Relaxed structures from a DFT study of Na on Zn's site next to interstitial H in ZnO (P63mc)

They can include metastable forms and reference structures, such as a clean host or a free molecule. Learned potentials proposed many of the starting structures, and made any amorphous part.

A periodic cell (HNaO70Zn69), relaxed in HSE06:
141
Lattice="0 11.2562 -5.221 8.1234 -8.4421 -5.221 -8.1234 -8.4421 -5.221" pbc="T T T"
O -0.012 -9.377 -13.695
O 0.017 -3.914 -13.743
Zn -0.009 -7.5 -13.061
Zn -1.609 -4.689 -13.063
Zn 1.605 -4.74 -13.057
Zn -3.238 -1.86 -13.062
Na 0.103 -1.821 -13.12
Zn 3.405 -2.021 -12.957
O -0.025 -13.146 -11.063
O -1.626 -10.305 -11.088
O 1.622 -10.296 -11.096
O -3.252 -7.505 -11.061
O -0.003 -7.502 -11.071
O 3.25 -7.497 -11.075
O -1.621 -4.692 -11.069
O 1.63 -4.702 -11.067
O -3.247 -1.872 -11.068
O -4.878 0.936 -11.078
O -1.626 0.947 -11.06
O 4.869 0.936 -11.064
O 3.257 -1.885 -11.036
O 1.625 0.952 -11.027
O 0.027 -1.863 -10.912
Zn 1.603 -12.201 -10.668
Zn -0.014 -9.375 -10.453
Zn -1.628 -6.559 -10.45
Zn -3.236 -3.744 -10.457
Zn -4.868 -0.939 -10.46
Zn -6.501 1.874 -10.451
Zn -3.258 1.871 -10.453
Zn -0.01 -15.05 -10.445
Zn -1.663 -12.181 -10.435
Zn 1.618 -6.569 -10.444
Zn 3.238 -3.777 -10.419
Zn 0.003 -3.736 -10.45
Zn -1.607 -0.947 -10.448
Zn 1.625 -0.938 -10.393
Zn 4.884 -0.929 -10.42
Zn -0.025 1.881 -10.41
Zn 3.266 1.887 -10.41
Zn 6.5 1.882 -10.433
H 2.819 -11.5 -8.864
O 2.011 -11.967 -8.605
O -1.75 -12.097 -8.514
O -0.03 -9.355 -8.461
O 3.259 -9.379 -8.464
O -3.28 -9.342 -8.455
O -4.882 -6.559 -8.465
O -1.637 -6.556 -8.46
O 1.627 -6.58 -8.455
O 4.876 -6.563 -8.474
O -3.243 -3.75 -8.463
O 6.49 -3.749 -8.467
O -4.868 -0.948 -8.469
O 4.867 -0.942 -8.45
O -6.486 1.827 -8.47
O -3.244 1.861 -8.464
O 6.48 1.852 -8.457
O -4.872 4.65 -8.466
O -1.628 4.692 -8.453
O 1.621 4.685 -8.451
O 4.872 4.69 -8.453
O -6.512 -3.752 -8.433
O 0.009 -3.771 -8.441
O 3.246 -3.758 -8.448
O -1.632 -0.937 -8.439
O 1.648 -0.925 -8.41
O -0.002 1.882 -8.435
O 3.249 1.885 -8.437
Zn -4.861 -4.691 -7.87
Zn -6.506 -1.85 -7.872
Zn 0.004 -1.882 -7.866
Zn -4.88 -10.322 -7.846
Zn -1.672 -10.309 -7.828
Zn 4.903 -10.302 -7.815
Zn -3.261 -7.486 -7.829
Zn -0.023 -7.47 -7.829
Zn 3.266 -7.484 -7.831
Zn -1.62 -4.683 -7.839
Zn 1.625 -4.7 -7.823
Zn 4.872 -4.693 -7.835
Zn -3.246 -1.878 -7.84
Zn 3.256 -1.887 -7.81
Zn 6.496 -1.873 -7.839
Zn -4.865 0.922 -7.843
Zn -1.623 0.927 -7.83
Zn 1.627 0.948 -7.813
Zn 4.868 0.932 -7.819
Zn -3.234 3.718 -7.838
Zn 0.001 3.757 -7.821
Zn 3.256 3.765 -7.818
Zn -1.603 6.57 -7.842
Zn 1.619 6.561 -7.827
Zn 1.58 -10.105 -7.728
O -6.49 -7.513 -5.877
O 6.476 -7.517 -5.875
O -4.86 -4.698 -5.873
O 4.858 -4.705 -5.865
O -0.001 -1.881 -5.862
O -3.253 3.757 -5.854
O -1.633 6.571 -5.858
O -0.008 9.384 -5.858
O -3.248 -7.501 -5.841
O 0.002 -7.508 -5.844
O 3.248 -7.511 -5.85
O -1.616 -4.698 -5.847
O 1.628 -4.702 -5.841
O -3.26 -1.883 -5.844
O 3.255 -1.886 -5.831
O -1.628 0.937 -5.844
O 1.623 0.942 -5.832
O -0.004 3.757 -5.837
O 3.246 3.76 -5.832
O 1.617 6.563 -5.839
Zn -4.884 -6.577 -5.238
Zn -1.623 -6.571 -5.22
Zn 1.628 -6.572 -5.214
Zn 4.877 -6.567 -5.213
Zn -3.23 -3.763 -5.248
Zn 3.252 -3.763 -5.208
Zn 0.011 -3.75 -5.233
Zn -4.873 -0.917 -5.245
Zn -1.621 -0.946 -5.242
Zn 1.623 -0.945 -5.236
Zn 4.875 -0.939 -5.212
Zn -3.248 1.88 -5.233
Zn -0.004 1.876 -5.226
Zn 3.252 1.878 -5.227
Zn -1.631 4.697 -5.229
Zn 1.621 4.692 -5.21
Zn -0.005 7.513 -5.235
O -1.622 -0.941 -3.254
O 1.618 -0.94 -3.251
O 3.222 -3.756 -3.23
O -3.247 -3.745 -3.245
O 0.001 -3.749 -3.244
O -0.006 1.875 -3.242
Zn 0.005 -1.873 -2.621
Zn -1.628 0.934 -2.627
Zn 1.623 0.932 -2.633
Zn -0.027 3.74 -2.625

A periodic cell (HNaO70Zn69), relaxed in DD-r2SCAN (23.1% exact exchange):
141
Lattice="0 11.1744 -5.1763 8.0644 -8.3808 -5.1763 -8.0644 -8.3808 -5.1763" pbc="T T T"
O -0.012 -9.307 -13.577
O 0.018 -3.883 -13.624
Zn -0.009 -7.443 -12.95
Na 0.114 -1.801 -13.018
Zn -1.598 -4.652 -12.95
Zn 1.597 -4.705 -12.945
Zn -3.211 -1.849 -12.949
Zn 3.379 -2.004 -12.849
O -0.025 -13.051 -10.969
O -1.612 -10.231 -10.992
O 1.612 -10.219 -10.998
O -3.227 -7.451 -10.964
O -0.001 -7.448 -10.976
O 3.229 -7.441 -10.98
O -1.609 -4.658 -10.972
O 1.621 -4.668 -10.972
O -3.224 -1.858 -10.971
O -4.842 0.931 -10.983
O -1.613 0.942 -10.962
O 4.836 0.931 -10.969
O 3.236 -1.869 -10.941
O 1.616 0.946 -10.93
O 0.03 -1.848 -10.825
Zn 1.591 -12.113 -10.578
Zn -0.01 -14.939 -10.358
Zn -0.012 -9.307 -10.364
Zn -1.615 -6.513 -10.361
Zn 1.608 -6.521 -10.355
Zn -3.211 -3.716 -10.367
Zn 0.005 -3.709 -10.367
Zn -4.833 -0.93 -10.372
Zn -1.594 -0.939 -10.366
Zn -6.454 1.863 -10.363
Zn -3.234 1.859 -10.365
Zn -1.649 -12.094 -10.348
Zn 3.216 -3.747 -10.331
Zn 1.618 -0.929 -10.305
Zn 4.85 -0.92 -10.332
Zn -0.021 1.868 -10.32
Zn 3.245 1.874 -10.32
Zn 6.454 1.87 -10.344
H 2.799 -11.416 -8.797
O 1.997 -11.88 -8.531
O -1.734 -12.01 -8.438
O -3.254 -9.274 -8.38
O -0.029 -9.286 -8.388
O 3.238 -9.311 -8.392
O -4.845 -6.51 -8.391
O -1.624 -6.508 -8.387
O 1.617 -6.533 -8.382
O 4.843 -6.515 -8.402
O -6.464 -3.723 -8.355
O -3.217 -3.722 -8.389
O 0.012 -3.744 -8.373
O 3.224 -3.73 -8.374
O 6.443 -3.72 -8.394
O -4.831 -0.941 -8.396
O -1.618 -0.93 -8.37
O 4.833 -0.934 -8.377
O -6.437 1.814 -8.397
O -3.219 1.848 -8.391
O 6.433 1.841 -8.383
O 0 1.869 -8.36
O 3.226 1.873 -8.362
O -4.836 4.617 -8.394
O -1.615 4.659 -8.38
O 1.61 4.651 -8.377
O 4.836 4.655 -8.38
O 1.638 -0.918 -8.337
Zn -4.843 -10.248 -7.781
Zn -1.657 -10.232 -7.76
Zn 4.87 -10.226 -7.751
Zn -3.236 -7.43 -7.762
Zn -0.021 -7.415 -7.763
Zn 3.245 -7.431 -7.766
Zn -4.824 -4.656 -7.803
Zn 1.615 -4.666 -7.759
Zn 4.839 -4.658 -7.77
Zn -1.605 -4.648 -7.774
Zn -3.221 -1.863 -7.775
Zn 0.006 -1.869 -7.804
Zn 6.45 -1.859 -7.773
Zn -6.458 -1.834 -7.805
Zn -4.828 0.916 -7.777
Zn -1.609 0.92 -7.766
Zn 4.833 0.926 -7.752
Zn -3.21 3.692 -7.774
Zn 0.001 3.732 -7.754
Zn -1.591 6.525 -7.777
Zn 1.609 6.514 -7.76
Zn 1.571 -10.033 -7.662
Zn 3.234 -1.873 -7.743
Zn 1.616 0.942 -7.747
Zn 3.232 3.738 -7.749
O -6.443 -7.457 -5.827
O 0.004 -7.454 -5.793
O 3.226 -7.457 -5.8
O 6.43 -7.462 -5.825
O -3.223 -7.445 -5.789
O -4.823 -4.662 -5.82
O -1.6 -4.664 -5.797
O 1.619 -4.668 -5.791
O 4.825 -4.671 -5.814
O -3.235 -1.869 -5.794
O 0.001 -1.867 -5.815
O 3.234 -1.873 -5.779
O -1.615 0.931 -5.795
O 1.612 0.935 -5.781
O -3.228 3.733 -5.805
O -0.002 3.731 -5.785
O 3.223 3.733 -5.778
O -1.62 6.525 -5.809
O 1.605 6.516 -5.786
O -0.007 9.318 -5.808
Zn -4.849 -6.528 -5.195
Zn -1.609 -6.523 -5.177
Zn 1.618 -6.524 -5.17
Zn 4.843 -6.519 -5.169
Zn -3.202 -3.736 -5.205
Zn 0.015 -3.722 -5.191
Zn 3.231 -3.736 -5.163
Zn -4.835 -0.908 -5.202
Zn -1.607 -0.938 -5.201
Zn 1.613 -0.939 -5.195
Zn 4.843 -0.933 -5.167
Zn -3.222 1.869 -5.192
Zn -0.003 1.863 -5.184
Zn 3.23 1.864 -5.182
Zn -1.618 4.665 -5.186
Zn 1.61 4.659 -5.162
Zn -0.005 7.46 -5.191
O -3.222 -3.716 -3.218
O 0.003 -3.721 -3.216
O 3.201 -3.73 -3.199
O -1.607 -0.934 -3.228
O 1.608 -0.933 -3.224
O -0.005 1.861 -3.215
Zn 0.007 -1.858 -2.601
Zn -1.614 0.927 -2.608
Zn 1.612 0.925 -2.614
Zn -0.028 3.713 -2.605

A periodic cell (HNaO70Zn69), relaxed in r2SCAN:
141
Lattice="0 11.2083 -5.2113 8.0889 -8.4062 -5.2113 -8.0889 -8.4062 -5.2113" pbc="T T T"
O -0.012 -9.335 -13.671
O 0.017 -3.893 -13.718
Na 0.126 -1.8 -13.108
Zn -0.009 -7.465 -13.035
Zn -1.602 -4.665 -13.035
Zn 1.599 -4.72 -13.03
Zn -3.22 -1.855 -13.034
Zn 3.395 -2.014 -12.93
O -1.618 -10.262 -11.069
O 1.617 -10.25 -11.075
O -0.001 -7.47 -11.053
O 3.238 -7.462 -11.058
O -1.614 -4.672 -11.05
O -4.857 0.933 -11.06
O -0.03 -13.093 -11.044
O -3.237 -7.474 -11.041
O 1.624 -4.682 -11.05
O -3.233 -1.864 -11.049
O 3.245 -1.875 -11.015
O -1.618 0.944 -11.041
O 1.621 0.948 -11.005
O 4.851 0.934 -11.046
O 0.029 -1.854 -10.907
Zn 1.593 -12.151 -10.648
Zn -0.01 -14.987 -10.425
Zn -1.656 -12.13 -10.414
Zn -0.012 -9.336 -10.432
Zn -1.62 -6.533 -10.429
Zn 1.612 -6.541 -10.422
Zn 3.225 -3.76 -10.398
Zn -3.221 -3.728 -10.434
Zn 0.004 -3.719 -10.435
Zn -4.847 -0.934 -10.439
Zn -1.598 -0.943 -10.434
Zn 1.621 -0.933 -10.374
Zn 4.866 -0.923 -10.398
Zn -6.473 1.868 -10.43
Zn -3.244 1.864 -10.432
Zn -0.023 1.873 -10.388
Zn 3.255 1.88 -10.387
Zn 6.474 1.875 -10.41
H 2.814 -11.446 -8.861
O 2.006 -11.914 -8.592
O -1.738 -12.047 -8.498
O 3.249 -9.337 -8.451
O -4.86 -6.53 -8.451
O 4.858 -6.534 -8.462
O 6.463 -3.732 -8.454
O -4.845 -0.944 -8.456
O -6.457 1.819 -8.457
O -3.228 1.854 -8.451
O -4.853 4.629 -8.455
O -3.265 -9.301 -8.44
O -0.032 -9.315 -8.449
O 1.622 -6.552 -8.442
O -1.629 -6.528 -8.447
O 0.012 -3.755 -8.435
O -6.484 -3.734 -8.417
O -3.227 -3.733 -8.45
O 3.233 -3.741 -8.434
O -1.622 -0.933 -8.431
O 1.642 -0.921 -8.397
O 4.847 -0.937 -8.436
O 6.452 1.847 -8.442
O 0 1.875 -8.42
O 3.236 1.878 -8.422
O -1.62 4.673 -8.44
O 1.615 4.666 -8.437
O 4.851 4.67 -8.439
Zn -4.839 -4.669 -7.852
Zn 0.006 -1.875 -7.852
Zn -6.477 -1.84 -7.854
Zn -4.857 -10.279 -7.83
Zn -1.664 -10.264 -7.809
Zn 4.886 -10.256 -7.799
Zn -3.246 -7.452 -7.811
Zn 3.255 -7.452 -7.814
Zn -0.021 -7.438 -7.812
Zn -1.61 -4.662 -7.824
Zn 1.619 -4.68 -7.808
Zn 4.853 -4.672 -7.82
Zn -3.23 -1.869 -7.823
Zn 3.243 -1.879 -7.793
Zn 6.47 -1.864 -7.823
Zn -4.842 0.918 -7.827
Zn -1.614 0.922 -7.816
Zn 1.621 0.944 -7.797
Zn 4.848 0.929 -7.801
Zn -3.219 3.703 -7.823
Zn 0.001 3.743 -7.803
Zn 3.241 3.75 -7.799
Zn -1.595 6.544 -7.826
Zn 1.614 6.533 -7.809
Zn 1.575 -10.057 -7.709
O -6.463 -7.48 -5.87
O 6.448 -7.485 -5.868
O -4.837 -4.677 -5.862
O 4.839 -4.686 -5.857
O 0.001 -1.873 -5.857
O -1.624 6.545 -5.85
O -3.233 -7.468 -5.831
O 0.004 -7.477 -5.835
O 3.236 -7.479 -5.841
O -1.604 -4.679 -5.84
O 1.623 -4.682 -5.833
O -3.245 -1.875 -5.836
O 3.244 -1.88 -5.821
O -1.619 0.933 -5.838
O 1.617 0.937 -5.823
O -3.238 3.744 -5.847
O -0.002 3.742 -5.827
O 3.233 3.745 -5.821
O 1.611 6.536 -5.829
O -0.007 9.346 -5.85
Zn -4.864 -6.547 -5.227
Zn -1.614 -6.543 -5.209
Zn 1.623 -6.544 -5.202
Zn 4.857 -6.539 -5.2
Zn -3.211 -3.748 -5.236
Zn 0.015 -3.733 -5.222
Zn 3.24 -3.748 -5.195
Zn -4.849 -0.91 -5.233
Zn -1.611 -0.942 -5.233
Zn 1.618 -0.942 -5.226
Zn 4.857 -0.936 -5.199
Zn -3.232 1.874 -5.224
Zn -0.003 1.868 -5.216
Zn 3.239 1.87 -5.215
Zn -1.623 4.678 -5.218
Zn 1.615 4.673 -5.195
Zn -0.004 7.483 -5.223
O -1.611 -0.936 -3.253
O -3.23 -3.727 -3.242
O 0.004 -3.732 -3.241
O 3.212 -3.742 -3.224
O 1.614 -0.936 -3.249
O -0.004 1.867 -3.239
Zn 0.007 -1.864 -2.614
Zn -1.62 0.93 -2.622
Zn 1.618 0.928 -2.628
Zn -0.027 3.724 -2.618
